Relaxed structures: Fm-3m Cu(100) on Pnma SrHfO3(010)

5 cells of Cu(100) on 1 of SrHfO3(010), with [031] along [001]; the film is strained by +2.4% and +2.1% in the plane and −3.3% along its normal. The learned potential PET-MAD placed the film on the substrate, for up to three pairs of terminations. DFT then relaxed up to 6 Å on each side of the interface, with the rest of the substrate held and the rest of the film rigid, and the same atoms of each slab alone.

The interface (Cu35Hf10O30Sr10), relaxed in r2SCAN+rVV10:
85
Lattice="5.7614 0 0 0 5.779 0 0 0 44.8" pbc="T T F"
O 3.241 2.734 7.01
O 5.402 5.622 7.01
Sr 2.999 0.218 7.15
Sr 5.648 3.11 7.154
O 1.177 1.712 8.772
O 1.706 4.602 8.773
Hf 0.015 0.022 9.006
Hf 2.866 2.91 9.006
O 4.068 1.192 9.293
O 4.577 4.08 9.294
O 0.386 0.096 11.089
Sr 5.743 2.741 11.106
O 2.497 2.986 11.089
Sr 2.902 5.629 11.104
O 4.139 1.263 12.829
O 4.503 4.152 12.829
Hf 0 0 13.12
Hf 2.881 2.889 13.12
O 1.258 1.627 13.412
O 1.622 4.516 13.412
Sr 2.851 0.141 15.157
O 3.273 2.81 15.157
Sr 0.03 3.031 15.157
O 5.369 5.7 15.157
O 1.258 1.627 16.902
O 1.622 4.516 16.902
Hf 0 0 17.193
Hf 2.881 2.889 17.193
O 4.139 1.263 17.485
O 4.503 4.152 17.485
O 0.393 0.079 19.23
Sr 5.731 2.748 19.23
O 2.488 2.969 19.23
Sr 2.91 5.638 19.23
O 4.145 1.265 20.965
O 4.503 4.154 20.965
Hf 2.881 2.888 21.259
Hf 0.006 5.777 21.252
O 1.263 1.624 21.557
O 1.626 4.515 21.556
Sr 2.85 0.146 23.329
O 3.291 2.803 23.311
Sr 0.038 3.032 23.329
O 5.362 5.693 23.295
O 1.603 4.464 24.943
O 1.286 1.578 24.953
Hf 0.003 0.007 25.263
Hf 2.877 2.902 25.292
O 4.075 1.155 25.517
O 4.587 4.061 25.519
Cu 3.854 0.806 27.494
Cu 4.947 4.05 27.51
Cu 0.564 1.779 27.645
Cu 1.579 5.194 27.669
Cu 2.686 2.989 27.968
Cu 5.581 0.068 29.254
Cu 2.175 1.149 29.38
Cu 4.512 2.358 29.365
Cu 0.886 3.562 29.374
Cu 3.366 4.774 29.357
Cu 2.72 2.971 31.039
Cu 3.903 0.661 31.096
Cu 0.441 1.78 31.079
Cu 5.018 4.127 31.098
Cu 1.565 5.256 31.081
Cu 5.611 0.07 32.805
Cu 2.154 1.226 32.805
Cu 4.458 2.381 32.805
Cu 1.002 3.537 32.805
Cu 3.306 4.693 32.805
Cu 3.882 0.648 34.498
Cu 0.425 1.804 34.498
Cu 2.73 2.96 34.498
Cu 5.034 4.116 34.498
Cu 1.577 5.271 34.498
Cu 5.609 0.069 36.224
Cu 2.152 1.225 36.224
Cu 4.456 2.381 36.224
Cu 1 3.537 36.224
Cu 3.304 4.692 36.224
Cu 3.879 0.647 37.885
Cu 0.422 1.803 37.885
Cu 2.727 2.959 37.885
Cu 5.032 4.115 37.885
Cu 1.575 5.27 37.885

The strained slab of Fm-3m Cu(100) alone (Cu35), relaxed in r2SCAN+rVV10:
35
Lattice="5.7614 0 0 0 5.779 0 0 0 24" pbc="T T F"
Cu 3.916 0.639 6.891
Cu 0.458 1.795 6.891
Cu 2.763 2.951 6.891
Cu 5.067 4.108 6.89
Cu 1.611 5.263 6.891
Cu 5.644 0.061 8.558
Cu 2.188 1.218 8.558
Cu 4.492 2.373 8.558
Cu 1.035 3.529 8.557
Cu 3.34 4.685 8.558
Cu 3.916 0.64 10.282
Cu 0.459 1.795 10.282
Cu 2.763 2.951 10.282
Cu 5.068 4.107 10.283
Cu 1.611 5.263 10.282
Cu 5.644 0.062 12.001
Cu 2.188 1.217 12.001
Cu 4.492 2.373 12.001
Cu 1.035 3.529 12.001
Cu 3.34 4.685 12.001
Cu 3.916 0.64 13.693
Cu 0.459 1.796 13.693
Cu 2.763 2.952 13.693
Cu 5.068 4.107 13.693
Cu 1.611 5.263 13.693
Cu 5.642 0.061 15.419
Cu 2.185 1.217 15.419
Cu 4.49 2.373 15.419
Cu 1.033 3.528 15.419
Cu 3.338 4.684 15.419
Cu 3.913 0.639 17.08
Cu 0.456 1.795 17.08
Cu 2.761 2.951 17.08
Cu 5.065 4.106 17.08
Cu 1.608 5.262 17.08

The interface (Cu35Hf10O30Sr10), relaxed in r2SCAN+rVV10:
85
Lattice="5.7614 0 0 0 5.779 0 0 0 44.8" pbc="T T F"
O 4.234 1.351 6.912
O 4.414 4.239 6.905
Hf 5.706 0.008 7.161
Hf 2.937 2.899 7.162
O 1.383 1.493 7.343
O 1.503 4.384 7.343
Sr 2.836 0.076 8.975
Sr 0.044 2.965 8.972
O 3.25 2.837 9.101
O 5.396 5.722 9.1
O 1.238 1.646 10.841
O 1.643 4.537 10.844
Hf 2.87 2.878 11.146
Hf 0.008 5.767 11.147
O 4.139 1.263 11.425
O 4.503 4.152 11.425
O 0.393 0.079 13.17
Sr 5.731 2.748 13.17
O 2.488 2.969 13.17
Sr 2.91 5.638 13.17
O 4.139 1.263 14.915
O 4.503 4.152 14.915
Hf 0 0 15.206
Hf 2.881 2.889 15.206
O 1.258 1.627 15.498
O 1.622 4.516 15.498
Sr 2.851 0.141 17.243
O 3.273 2.81 17.243
Sr 0.03 3.031 17.243
O 5.369 5.7 17.243
O 1.258 1.627 18.988
O 1.622 4.516 18.988
Hf 0 0 19.28
Hf 2.881 2.889 19.28
O 4.139 1.263 19.571
O 4.503 4.152 19.571
O 0.392 0.074 21.313
Sr 5.74 2.744 21.294
O 2.491 2.987 21.315
Sr 2.9 5.634 21.288
O 4.132 1.255 23.023
O 4.514 4.141 23.073
Hf 5.752 0.011 23.371
Hf 2.889 2.898 23.369
O 1.269 1.62 23.595
O 1.609 4.503 23.64
Sr 2.892 0.186 25.2
Sr 5.743 3.023 25.194
O 3.311 2.728 25.383
O 5.337 5.766 25.384
Cu 5.105 0.103 27.42
Cu 3.565 2.672 27.438
Cu 1.434 1.401 27.843
Cu 0.367 3.663 27.948
Cu 2.506 4.89 27.898
Cu 3.251 0.84 29.345
Cu 5.377 1.926 29.357
Cu 4.315 4.288 29.379
Cu 2.098 3.086 29.485
Cu 0.8 5.48 29.482
Cu 1.442 1.393 31.14
Cu 0.287 3.682 31.123
Cu 2.595 4.88 31.131
Cu 4.875 0.234 31.161
Cu 3.768 2.546 31.163
Cu 3.17 0.813 32.873
Cu 5.474 1.969 32.873
Cu 2.017 3.125 32.873
Cu 4.322 4.281 32.873
Cu 0.865 5.437 32.873
Cu 4.897 0.236 34.565
Cu 1.441 1.392 34.565
Cu 3.745 2.548 34.565
Cu 0.288 3.703 34.565
Cu 2.593 4.859 34.565
Cu 3.167 0.813 36.291
Cu 5.472 1.969 36.291
Cu 2.015 3.124 36.291
Cu 4.32 4.28 36.291
Cu 0.863 5.436 36.291
Cu 4.895 0.235 37.952
Cu 1.438 1.391 37.952
Cu 3.743 2.547 37.952
Cu 0.286 3.702 37.952
Cu 2.59 4.858 37.952
